Relaxed structures from a DFT study of interstitial H near the interface of SiO2 on the polar faces of 4H-SiC

They can include metastable forms and reference structures, such as a clean host or a free molecule. Learned potentials proposed many of the starting structures, and made any amorphous part.

A periodic cell (C91H9O63Si120, charge -1), relaxed in r2SCAN:
283
Lattice="11.0972 0 0 -0.4268 11.089 0 -0.8096 0.6209 25.9901" pbc="T T T"
C 4.059 4.634 0.5
C 4.93 1.633 0.641
C 3.169 7.624 0.622
C 7.959 1.04 0.729
C 0.97 5.3 0.722
C 6.156 6.862 0.694
C 8.274 9.026 0.694
C 10.849 0.11 0.756
C 1.885 2.381 0.751
C 10.012 3.051 0.777
C 7.031 3.889 0.769
C 9.182 6.066 0.807
C 0.181 8.287 0.794
C 5.302 9.814 0.775
C 2.316 10.559 0.751
Si 3.624 2.897 1.232
Si 2.752 5.852 1.169
Si 6.595 2.174 1.343
Si 5.737 5.128 1.292
Si 7.852 7.32 1.348
Si 4.876 8.084 1.33
Si 1.894 8.817 1.339
Si 7.031 10.32 1.267
Si 1.458 0.66 1.375
Si 0.605 3.578 1.379
Si 8.736 4.317 1.385
Si -0.227 6.584 1.43
Si 9.982 9.498 1.372
Si 4.032 11.041 1.358
Si 9.631 1.364 1.49
C 2.749 5.842 3.12
C 6.593 2.151 3.227
C 3.619 2.897 3.156
C 5.727 5.111 3.189
C 7.874 7.318 3.227
C 4.877 8.071 3.211
C 1.904 8.804 3.224
C 7.033 10.31 3.183
C 4.034 11.035 3.234
C 1.467 0.667 3.252
C 9.601 1.387 3.322
C 0.618 3.607 3.254
C 8.734 4.356 3.254
C -0.223 6.57 3.281
C 9.999 9.52 3.25
Si 5.308 3.386 3.841
Si 2.339 4.124 3.821
Si 4.447 6.34 3.824
Si 1.496 7.071 3.85
Si 6.59 8.57 3.836
Si 6.171 0.428 3.858
Si 3.183 1.177 3.855
Si 0.209 1.894 3.918
Si 8.297 2.632 3.886
Si 10.444 4.842 3.888
Si 7.437 5.594 3.853
Si 9.581 7.803 3.887
Si 3.605 9.305 3.864
Si 0.618 10.025 3.878
Si 8.725 10.75 3.896
C 6.172 0.417 5.745
C 5.311 3.38 5.739
C 2.342 4.125 5.729
C 7.44 5.596 5.741
C 4.452 6.343 5.724
C 1.492 7.072 5.741
C 6.589 8.565 5.732
C 3.184 1.172 5.753
C 0.2 1.896 5.787
C 8.294 2.633 5.761
C 10.441 4.846 5.761
C 9.583 7.806 5.764
C 3.607 9.303 5.753
C 0.621 10.028 5.767
C 8.724 10.754 5.772
Si 1.481 0.668 6.407
Si 9.576 1.397 6.385
Si 6.585 2.138 6.379
Si 3.61 2.892 6.391
Si 0.638 3.627 6.385
Si 8.726 4.361 6.374
Si 5.728 5.111 6.365
Si 2.76 5.844 6.388
Si -0.218 6.575 6.371
Si 7.864 7.328 6.368
Si 4.883 8.067 6.377
Si 1.907 8.797 6.394
Si 10.01 9.531 6.403
Si 7.016 10.278 6.399
Si 4.04 11.027 6.389
C 9.573 1.397 8.248
C 8.729 4.36 8.246
C 5.725 5.114 8.244
C -0.215 6.577 8.237
C 7.862 7.336 8.239
C 1.479 0.67 8.288
C 6.581 2.13 8.257
C 3.611 2.887 8.285
C 0.643 3.627 8.258
C 2.757 5.844 8.28
C 4.885 8.066 8.266
C 1.906 8.798 8.275
C 10.012 9.536 8.278
C 7.017 10.282 8.286
C 4.041 11.024 8.274
Si 6.991 3.861 8.843
Si 9.161 6.117 8.833
Si 7.874 0.92 8.921
Si 4.882 1.653 8.943
Si 1.907 2.397 8.942
Si 10.037 3.108 8.856
Si 4.03 4.611 8.926
Si 1.05 5.346 8.919
Si 6.163 6.836 8.898
Si 3.184 7.571 8.937
Si 0.196 8.295 8.906
Si 8.302 9.05 8.923
Si 5.311 9.787 8.928
Si 2.34 10.526 8.917
Si -0.67 11.272 8.912
C 10.045 3.104 10.715
C 6.982 3.853 10.692
C 9.156 6.119 10.68
C 7.872 0.928 10.829
C 1.901 2.394 10.838
C 4.034 4.612 10.829
C 1.049 5.337 10.826
C 6.165 6.835 10.792
C 3.18 7.581 10.832
C 0.184 8.257 10.771
C 8.312 9.052 10.808
C 5.318 9.786 10.83
C 2.369 10.538 10.778
C -0.699 11.303 10.779
C 4.882 1.657 10.869
Si 8.729 4.36 11.113
Si 1.457 0.614 11.444
Si 5.767 5.098 11.397
Si -0.26 6.559 11.403
Si 7.886 7.314 11.398
Si 10.077 9.563 11.442
Si 7.032 10.275 11.448
Si 9.581 1.432 11.456
Si 6.602 2.167 11.456
Si 3.589 2.897 11.503
Si 0.608 3.612 11.463
Si 2.76 5.857 11.461
Si 4.888 8.064 11.47
Si 1.846 8.851 11.463
Si 4.028 11.001 11.481
H 0.622 10.029 12.057
C 8.736 4.342 12.837
C 1.487 0.737 13.301
C 5.814 5.082 13.279
C -0.289 6.543 13.312
C 7.896 7.269 13.299
C 1.915 8.76 13.341
C 9.959 9.55 13.313
C 7.011 10.285 13.341
C 9.581 1.455 13.445
C 6.618 2.179 13.39
C 0.559 3.636 13.424
C 2.783 5.851 13.37
C 4.923 8.054 13.419
C 4.015 10.983 13.409
C 3.589 2.926 13.469
Si 7.633 5.442 13.808
Si 0.619 10.054 13.8
Si 8.356 2.881 13.892
Si 10.194 4.804 13.861
Si 4.551 6.299 13.93
Si 1.425 7.067 13.92
Si 9.585 7.821 13.874
Si 6.16 0.428 13.966
Si 3.161 1.159 13.979
Si 0.225 1.886 14.015
Si 5.347 3.415 13.965
Si 2.249 4.192 14.046
Si 6.661 8.528 13.973
Si 8.717 10.777 13.956
Si 3.561 9.21 14.055
C 8.714 4.412 15.159
H 1.249 7.107 15.368
O 9.522 7.933 15.514
O 0.677 10.211 15.495
O 6.054 0.437 15.589
O 2.964 1.037 15.616
O 5.512 3.62 15.605
O 4.786 6.159 15.567
O 6.98 8.569 15.614
O 8.712 10.535 15.599
O 0.417 1.66 15.682
O 2.007 4.468 15.673
O 3.361 8.958 15.689
Si 8.481 9.015 16.145
Si 1.527 0.523 16.201
H 8.694 4.455 16.245
Si 5.186 4.909 16.526
Si 6.216 0.745 17.146
H 10.408 1.715 17.101
Si 2.407 5.125 17.103
O 2.453 6.74 17.116
Si 3.087 8.239 17.125
O 7.443 1.782 17.324
O 3.887 4.561 17.43
O 6.277 5.277 17.662
O 8.745 8.97 17.719
O 4.884 1.457 17.757
O 4.542 8.16 17.821
O 1.219 11.485 17.814
O 6.068 10.405 17.879
O 10.015 1.527 17.969
O 2.093 9.085 18.09
O 1.503 4.578 18.335
Si 8.604 2.151 18.383
O 8.721 3.773 18.524
Si 5.577 9.064 18.65
O 8.949 6.483 18.705
Si 8.391 7.99 18.946
Si 1.478 10.322 18.931
O 6.78 8.068 19.072
Si 4.556 2.216 19.152
O 2.991 2.594 19.296
Si 5.879 5.041 19.254
O 5.483 3.487 19.432
Si 8.697 5.077 19.485
Si 1.881 3.7 19.655
H 4.832 5.938 19.73
O 0.066 10.021 19.656
O 8.151 1.457 19.78
O 4.856 9.555 20
O 7.224 5.232 20.14
O 0.525 2.998 20.202
O 2.504 10.675 20.165
O 4.971 1.166 20.302
O 9.056 8.58 20.285
O 9.794 4.87 20.649
Si 4.053 10.768 20.673
Si 10.093 9.695 20.817
O 2.431 4.65 20.884
Si 8.663 1.167 21.276
Si -0.521 3.604 21.295
O 9.246 10.985 21.311
O 9.52 2.474 21.731
O 1.05 6.703 21.752
O -0.229 9.036 22.081
O 7.346 0.933 22.212
Si 1.647 5.251 22.175
O 4.507 10.674 22.231
O 0.404 4.224 22.499
Si 0.194 7.643 22.756
Si 5.617 11.525 23.067
O 9.964 6.801 23.199
O 2.527 5.516 23.509
O 5.222 1.575 23.835
O 1.142 7.915 24.047
O 8.833 4.462 24.094
O 4.101 3.701 24.219
O 9.769 2.035 24.315
O 5.077 5.99 24.306
O 3.934 8.182 24.265
O 6.675 8.247 24.274
O 2.384 10.114 24.329
O 8.705 10.38 24.327
O 6.157 10.651 24.302
O -0.002 11.239 24.327
O 2.621 1.581 24.36
Si 9.59 5.879 24.467
Si 3.675 5.178 24.607
Si 4.072 2.206 24.75
Si 5.319 7.513 24.819
Si 2.44 8.56 24.766
Si 7.314 9.672 24.833
Si 1.498 11.318 24.901
Si 9.632 11.628 24.884
Si 8.799 3.124 25.042
O 7.447 2.142 25.319
O -0.093 5.666 25.279
O 8.547 6.766 25.347
H 0.994 3.013 25.646
H 6.253 4.497 25.665
H -0.647 8.862 25.689
H 4.459 10.446 25.673

A periodic cell (C91H9O63Si120, charge +1), relaxed in r2SCAN:
283
Lattice="11.0972 0 0 -0.4268 11.089 0 -0.8096 0.6209 25.9901" pbc="T T T"
C 4.061 4.638 0.493
C 4.928 1.639 0.639
C 3.172 7.627 0.616
C 7.96 1.042 0.722
C 1.885 2.384 0.746
C 0.972 5.303 0.714
C 6.159 6.866 0.688
C 8.278 9.027 0.693
C 2.317 10.561 0.745
C 10.851 0.112 0.752
C 10.012 3.053 0.773
C 7.033 3.891 0.764
C 9.184 6.068 0.802
C 0.184 8.29 0.79
C 5.302 9.818 0.772
Si 3.624 2.903 1.218
Si 2.754 5.856 1.152
Si 6.595 2.177 1.33
Si 5.739 5.133 1.276
Si 7.854 7.322 1.337
Si 4.878 8.087 1.316
Si 1.897 8.82 1.325
Si 7.034 10.322 1.252
Si 4.032 11.045 1.345
Si 1.459 0.663 1.361
Si 0.604 3.581 1.365
Si 8.738 4.319 1.374
Si -0.225 6.587 1.419
Si 9.984 9.5 1.361
Si 9.633 1.366 1.478
C 2.751 5.846 3.112
C 1.469 0.671 3.247
C 6.596 2.154 3.222
C 3.619 2.902 3.151
C 0.619 3.612 3.248
C 5.73 5.114 3.181
C 7.877 7.321 3.224
C 4.879 8.074 3.205
C 1.906 8.807 3.22
C 10.002 9.522 3.247
C 7.036 10.314 3.179
C 4.035 11.039 3.229
C 9.603 1.39 3.316
C 8.736 4.359 3.25
C -0.221 6.574 3.276
Si 6.173 0.431 3.84
Si 3.185 1.182 3.836
Si 5.311 3.391 3.822
Si 2.34 4.13 3.802
Si 7.439 5.597 3.839
Si 4.449 6.342 3.804
Si 1.497 7.073 3.833
Si 6.594 8.572 3.818
Si 3.608 9.309 3.845
Si 0.21 1.9 3.9
Si 8.301 2.636 3.87
Si 10.446 4.847 3.875
Si 9.583 7.806 3.873
Si 0.619 10.029 3.861
Si 8.729 10.753 3.879
C 6.173 0.421 5.743
C 3.186 1.177 5.749
C 5.315 3.386 5.73
C 2.342 4.131 5.72
C 7.444 5.599 5.737
C 4.454 6.344 5.715
C 1.494 7.075 5.735
C 6.593 8.568 5.724
C 3.609 9.307 5.75
C 0.201 1.904 5.78
C 8.302 2.637 5.756
C 10.444 4.854 5.76
C 9.586 7.811 5.762
C 0.623 10.033 5.762
C 8.73 10.759 5.765
Si 5.732 5.116 6.347
Si 4.887 8.065 6.346
Si 1.478 0.675 6.378
Si 9.582 1.4 6.371
Si 6.593 2.146 6.351
Si 3.611 2.903 6.359
Si 0.64 3.635 6.367
Si 8.73 4.367 6.36
Si 2.763 5.848 6.367
Si -0.215 6.582 6.36
Si 7.867 7.33 6.352
Si 1.906 8.797 6.365
Si 10.013 9.535 6.386
Si 7.024 10.281 6.37
Si 4.04 11.031 6.363
C 6.595 2.14 8.24
C 8.735 4.365 8.244
C 5.729 5.118 8.24
C -0.211 6.588 8.244
C 7.865 7.338 8.236
C 4.888 8.059 8.249
C 1.473 0.682 8.274
C 9.58 1.399 8.251
C 3.609 2.903 8.265
C 0.646 3.635 8.252
C 2.76 5.849 8.275
C 1.905 8.794 8.263
C 10.017 9.541 8.279
C 7.029 10.286 8.268
C 4.038 11.027 8.294
Si 10.041 3.115 8.846
Si 7 3.872 8.832
Si 9.165 6.121 8.826
Si 7.881 0.926 8.902
Si 4.896 1.699 8.873
Si 1.909 2.411 8.913
Si 4.035 4.622 8.912
Si 1.053 5.353 8.907
Si 6.169 6.834 8.887
Si 3.19 7.569 8.908
Si 0.198 8.303 8.9
Si 8.306 9.049 8.899
Si 5.34 9.763 8.861
Si 2.298 10.519 8.858
Si -0.666 11.273 8.903
C 10.052 3.102 10.711
C 6.987 3.858 10.688
C 9.163 6.13 10.679
C 7.881 0.929 10.818
C 4.893 1.695 10.827
C 1.909 2.417 10.827
C 4.039 4.614 10.827
C 1.051 5.35 10.823
C 6.163 6.842 10.793
C 3.194 7.574 10.824
C 0.202 8.305 10.799
C 8.3 9.054 10.801
C 5.335 9.773 10.79
C 2.307 10.526 10.768
C -0.66 11.282 10.803
Si 4.043 11.031 10.995
Si 8.736 4.364 11.109
Si 1.471 0.697 11.422
Si 5.772 5.1 11.399
Si -0.257 6.568 11.408
Si 7.883 7.307 11.399
Si 1.904 8.792 11.438
Si 10.021 9.55 11.409
Si 7.037 10.293 11.444
Si 9.591 1.434 11.455
Si 6.626 2.175 11.453
Si 3.589 2.915 11.507
Si 0.6 3.63 11.462
Si 2.762 5.846 11.463
Si 4.891 8.058 11.482
H 3.716 10.678 12.672
C 8.736 4.343 12.834
C 1.486 0.684 13.284
C 5.815 5.083 13.281
C -0.288 6.539 13.313
C 7.9 7.276 13.297
C 1.89 8.805 13.322
C 10.023 9.565 13.281
C 7.016 10.28 13.332
C 9.577 1.453 13.431
C 6.611 2.173 13.384
C 0.56 3.627 13.417
C 2.78 5.861 13.369
C 4.91 8.061 13.436
C 3.584 2.924 13.47
C 3.994 10.962 13.709
Si 7.635 5.442 13.815
Si 8.354 2.884 13.893
Si 10.192 4.796 13.867
Si 4.55 6.29 13.947
Si 1.416 7.069 13.917
Si 9.594 7.821 13.87
Si 0.623 10.054 13.914
Si 8.732 10.778 13.944
Si 6.205 0.432 14.016
Si 0.21 1.877 14.009
Si 5.349 3.417 13.978
Si 6.662 8.525 13.984
Si 3.125 1.196 14.059
Si 2.238 4.201 14.057
Si 3.538 9.152 14.173
C 8.714 4.407 15.163
H 1.269 7.137 15.366
O 9.533 7.955 15.499
O 6.115 0.452 15.624
O 5.512 3.617 15.607
O 4.771 6.146 15.576
O 6.982 8.572 15.614
O 0.695 10.231 15.556
O 8.729 10.522 15.575
O 2.893 1.144 15.679
O 0.371 1.65 15.67
O 1.978 4.473 15.67
O 3.285 8.848 15.751
H 8.693 4.442 16.249
Si 8.48 9.014 16.16
Si 1.487 0.569 16.279
Si 5.17 4.896 16.549
H 10.368 1.774 17.115
Si 2.372 5.081 17.133
Si 6.225 0.74 17.2
O 2.394 6.697 17.176
Si 3.038 8.184 17.226
O 7.445 1.779 17.364
O 3.861 4.528 17.422
O 6.257 5.271 17.675
O 8.741 8.965 17.725
O 4.877 1.447 17.769
O 4.51 8.131 17.871
O 6.045 10.378 17.891
O 1.198 11.492 17.868
O 10.011 1.532 17.98
O 2.05 9.077 18.137
O 1.469 4.498 18.336
Si 8.605 2.161 18.423
O 8.725 3.784 18.527
O 8.952 6.491 18.72
Si 5.559 9.044 18.686
Si 8.384 7.992 18.968
Si 1.455 10.322 18.993
O 6.772 8.053 19.07
Si 4.553 2.201 19.176
O 2.988 2.57 19.32
Si 5.88 5.029 19.28
O 5.483 3.474 19.435
Si 8.707 5.082 19.501
Si 1.865 3.662 19.685
O 0.035 10.035 19.686
O 8.154 1.461 19.809
H 4.827 5.922 19.751
O 4.841 9.537 20.03
O 0.516 2.961 20.243
O 7.23 5.227 20.151
O 2.494 10.669 20.205
O 4.979 1.143 20.312
O 9.026 8.604 20.303
O 9.812 4.87 20.652
Si 4.048 10.757 20.709
O 2.416 4.649 20.877
Si 10.068 9.706 20.855
Si 8.655 1.18 21.314
Si -0.524 3.603 21.324
O 9.238 11 21.354
O 1.048 6.711 21.747
O 9.497 2.495 21.762
O -0.24 9.038 22.1
O 7.334 0.939 22.234
Si 1.645 5.261 22.175
O 4.503 10.667 22.26
O 0.406 4.233 22.516
Si 0.191 7.642 22.76
Si 5.613 11.526 23.089
O 9.961 6.798 23.195
O 2.535 5.533 23.499
O 5.22 1.579 23.849
O 8.828 4.463 24.091
O 1.14 7.913 24.051
O 4.093 3.706 24.212
O 9.774 2.037 24.315
O 5.086 5.99 24.305
O 3.938 8.181 24.259
O 6.682 8.248 24.267
O 2.388 10.116 24.323
O 8.706 10.379 24.325
O 6.155 10.654 24.325
O -0.002 11.233 24.323
O 2.614 1.587 24.358
Si 9.588 5.879 24.461
Si 3.679 5.185 24.594
Si 4.063 2.213 24.746
Si 5.325 7.515 24.806
Si 2.443 8.561 24.755
Si 7.318 9.669 24.829
Si 1.498 11.318 24.89
Si 9.633 11.627 24.876
Si 8.799 3.125 25.034
O 7.449 2.141 25.316
O -0.095 5.662 25.276
O 8.55 6.769 25.345
H 0.994 3.017 25.64
H 6.256 4.5 25.659
H -0.645 8.864 25.684
H 4.459 10.449 25.67

A periodic cell (C91H9O63Si120, net moment 1 μB), relaxed in r2SCAN:
283
Lattice="11.0972 0 0 -0.4268 11.089 0 -0.8096 0.6209 25.9901" pbc="T T T"
C 4.059 4.633 0.501
C 4.929 1.632 0.642
C 3.169 7.623 0.623
C 7.959 1.039 0.73
C 0.97 5.299 0.722
C 6.156 6.861 0.695
C 8.274 9.025 0.696
C 10.848 0.109 0.756
C 1.884 2.38 0.753
C 10.011 3.049 0.778
C 7.031 3.888 0.771
C 9.181 6.065 0.808
C 0.181 8.287 0.796
C 5.301 9.814 0.777
C 2.315 10.558 0.751
Si 3.623 2.896 1.229
Si 2.752 5.851 1.165
Si 6.594 2.173 1.342
Si 5.736 5.128 1.289
Si 7.852 7.319 1.346
Si 4.875 8.083 1.327
Si 1.894 8.816 1.336
Si 7.031 10.319 1.264
Si 1.457 0.659 1.372
Si 0.603 3.577 1.377
Si 8.735 4.315 1.383
Si -0.227 6.583 1.429
Si 9.981 9.497 1.371
Si 4.031 11.04 1.356
Si 9.631 1.363 1.488
C 2.749 5.841 3.121
C 6.592 2.149 3.229
C 3.618 2.896 3.158
C 5.726 5.109 3.19
C 7.873 7.317 3.229
C 4.876 8.07 3.212
C 1.903 8.803 3.226
C 7.032 10.309 3.185
C 4.033 11.034 3.236
C 1.466 0.666 3.254
C 9.6 1.386 3.324
C 0.617 3.607 3.256
C 8.733 4.354 3.257
C -0.223 6.569 3.283
C 9.998 9.519 3.253
Si 5.308 3.385 3.838
Si 2.338 4.124 3.817
Si 4.447 6.339 3.82
Si 1.495 7.07 3.846
Si 6.59 8.569 3.832
Si 6.169 0.427 3.855
Si 3.183 1.177 3.851
Si 0.208 1.893 3.914
Si 8.296 2.631 3.884
Si 10.443 4.841 3.886
Si 7.436 5.592 3.85
Si 9.58 7.802 3.883
Si 3.605 9.305 3.86
Si 0.617 10.024 3.875
Si 8.724 10.749 3.892
C 6.169 0.416 5.749
C 5.311 3.379 5.74
C 2.341 4.124 5.731
C 7.44 5.594 5.743
C 4.452 6.341 5.726
C 1.491 7.071 5.743
C 6.588 8.564 5.733
C 3.182 1.171 5.755
C 0.199 1.896 5.79
C 8.294 2.631 5.766
C 10.441 4.847 5.765
C 9.583 7.805 5.766
C 3.606 9.302 5.756
C 0.62 10.028 5.77
C 8.722 10.753 5.774
Si 1.48 0.667 6.4
Si 9.576 1.395 6.383
Si 6.584 2.137 6.376
Si 3.611 2.891 6.385
Si 0.638 3.627 6.38
Si 8.725 4.36 6.371
Si 5.728 5.11 6.36
Si 2.76 5.843 6.381
Si -0.219 6.576 6.368
Si 7.863 7.326 6.362
Si 4.883 8.066 6.37
Si 1.906 8.796 6.386
Si 10.008 9.53 6.396
Si 7.014 10.277 6.394
Si 4.036 11.025 6.386
C 8.729 4.358 8.25
C 5.725 5.112 8.245
C -0.215 6.579 8.244
C 7.86 7.333 8.239
C 1.477 0.671 8.291
C 9.573 1.394 8.255
C 6.58 2.128 8.26
C 3.612 2.886 8.286
C 0.642 3.628 8.259
C 2.757 5.842 8.281
C 4.885 8.065 8.267
C 1.906 8.797 8.278
C 10.009 9.536 8.281
C 7.013 10.281 8.287
C 4.036 11.022 8.283
Si 6.99 3.859 8.842
Si 9.16 6.114 8.831
Si 7.872 0.919 8.919
Si 4.881 1.653 8.941
Si 1.908 2.402 8.928
Si 10.037 3.108 8.854
Si 4.032 4.609 8.921
Si 1.051 5.346 8.914
Si 6.162 6.832 8.893
Si 3.187 7.566 8.921
Si 0.196 8.299 8.898
Si 8.295 9.047 8.908
Si 5.308 9.785 8.925
Si 2.332 10.524 8.911
Si -0.668 11.268 8.905
C 10.047 3.099 10.718
C 6.982 3.85 10.694
C 9.158 6.119 10.682
C 7.874 0.925 10.832
C 1.906 2.413 10.835
C 4.036 4.61 10.83
C 1.049 5.342 10.826
C 6.164 6.831 10.792
C 3.193 7.567 10.828
C 0.186 8.276 10.784
C 8.291 9.046 10.803
C 5.31 9.785 10.832
C 2.345 10.531 10.795
C -0.685 11.29 10.792
C 4.879 1.653 10.873
Si 8.728 4.356 11.114
Si 1.47 0.675 11.422
Si 5.768 5.094 11.399
Si -0.262 6.555 11.408
Si 7.879 7.301 11.399
Si 1.892 8.802 11.434
Si 10.013 9.544 11.41
Si 9.579 1.433 11.463
Si 6.603 2.167 11.46
Si 3.599 2.902 11.508
Si 0.602 3.622 11.466
Si 2.762 5.844 11.464
Si 4.899 8.061 11.473
Si 7.019 10.281 11.45
Si 4.027 11.001 11.489
H 0.611 10.031 12.03
C 8.735 4.34 12.839
C 1.479 0.7 13.292
C 5.812 5.081 13.281
C -0.288 6.535 13.313
C 7.897 7.27 13.298
C 1.891 8.782 13.325
C 9.992 9.555 13.296
C 7.016 10.282 13.341
C 9.581 1.455 13.446
C 6.617 2.178 13.395
C 0.561 3.63 13.423
C 2.782 5.856 13.372
C 4.92 8.055 13.419
C 4.017 10.982 13.413
C 3.583 2.923 13.473
Si 7.632 5.439 13.813
Si 8.351 2.881 13.898
Si 10.191 4.795 13.867
Si 4.552 6.299 13.937
Si 1.419 7.065 13.917
Si 9.589 7.811 13.87
Si 0.617 10.047 13.9
Si 6.165 0.43 13.977
Si 3.166 1.153 13.982
Si 0.221 1.882 14.014
Si 5.346 3.414 13.976
Si 6.661 8.528 13.979
Si 8.719 10.783 13.952
Si 2.246 4.194 14.056
Si 3.562 9.216 14.053
C 8.714 4.409 15.165
H 1.252 7.136 15.364
O 9.533 7.946 15.502
O 6.052 0.435 15.594
O 2.96 1.032 15.614
O 5.509 3.624 15.609
O 4.789 6.164 15.568
O 6.986 8.568 15.613
O 0.671 10.217 15.552
O 8.727 10.528 15.586
O 0.427 1.666 15.676
O 1.994 4.479 15.675
O 3.335 8.95 15.674
Si 1.532 0.549 16.24
Si 8.483 9.013 16.151
H 8.694 4.451 16.251
Si 5.184 4.914 16.536
H 10.398 1.749 17.109
Si 2.398 5.132 17.112
O 2.442 6.749 17.109
Si 3.08 8.245 17.129
Si 6.217 0.747 17.156
O 7.443 1.785 17.321
O 3.879 4.568 17.425
O 6.275 5.283 17.665
O 8.752 8.966 17.718
O 4.881 1.452 17.759
O 4.541 8.172 17.804
O 1.227 11.509 17.841
O 6.078 10.403 17.874
O 10.008 1.525 17.966
O 2.09 9.105 18.081
O 1.497 4.58 18.338
Si 8.599 2.154 18.391
O 8.721 3.776 18.52
Si 5.578 9.065 18.648
O 8.95 6.484 18.703
Si 8.39 7.989 18.95
Si 1.477 10.328 18.952
O 6.779 8.065 19.059
Si 4.555 2.215 19.157
O 2.993 2.602 19.29
Si 5.884 5.039 19.262
O 5.492 3.482 19.421
Si 8.703 5.079 19.487
Si 1.881 3.703 19.662
H 4.832 5.933 19.736
O 0.06 10.02 19.654
O 8.146 1.456 19.782
O 4.851 9.555 19.991
O 7.23 5.233 20.143
O 0.526 2.995 20.205
O 2.502 10.669 20.182
O 4.966 1.164 20.306
O 9.048 8.586 20.287
O 9.804 4.872 20.645
Si 4.055 10.765 20.683
Si 10.088 9.697 20.822
O 2.432 4.655 20.885
Si 8.662 1.17 21.281
Si -0.519 3.604 21.299
O 9.247 10.991 21.312
O 9.516 2.48 21.73
O 1.049 6.706 21.753
O -0.23 9.036 22.081
O 7.346 0.934 22.216
Si 1.648 5.255 22.178
O 4.516 10.665 22.234
O 0.406 4.224 22.501
Si 0.192 7.644 22.758
Si 5.62 11.524 23.073
O 9.963 6.801 23.2
O 2.528 5.52 23.511
O 5.219 1.573 23.835
O 1.139 7.918 24.049
O 8.831 4.462 24.095
O 4.101 3.701 24.219
O 9.766 2.033 24.314
O 5.08 5.988 24.309
O 3.934 8.18 24.265
O 6.676 8.246 24.274
O 2.387 10.115 24.33
O 8.707 10.376 24.328
O 6.159 10.654 24.311
O -0.002 11.236 24.328
O 2.618 1.583 24.362
Si 9.589 5.879 24.467
Si 3.677 5.178 24.606
Si 4.07 2.206 24.749
Si 5.32 7.512 24.817
Si 2.44 8.56 24.764
Si 7.315 9.669 24.833
Si 1.497 11.318 24.899
Si 9.631 11.626 24.882
Si 8.797 3.123 25.041
O 7.445 2.14 25.321
O -0.095 5.664 25.281
O 8.547 6.765 25.35
H 0.993 3.012 25.647
H 6.252 4.497 25.667
H -0.648 8.861 25.691
H 4.459 10.445 25.675
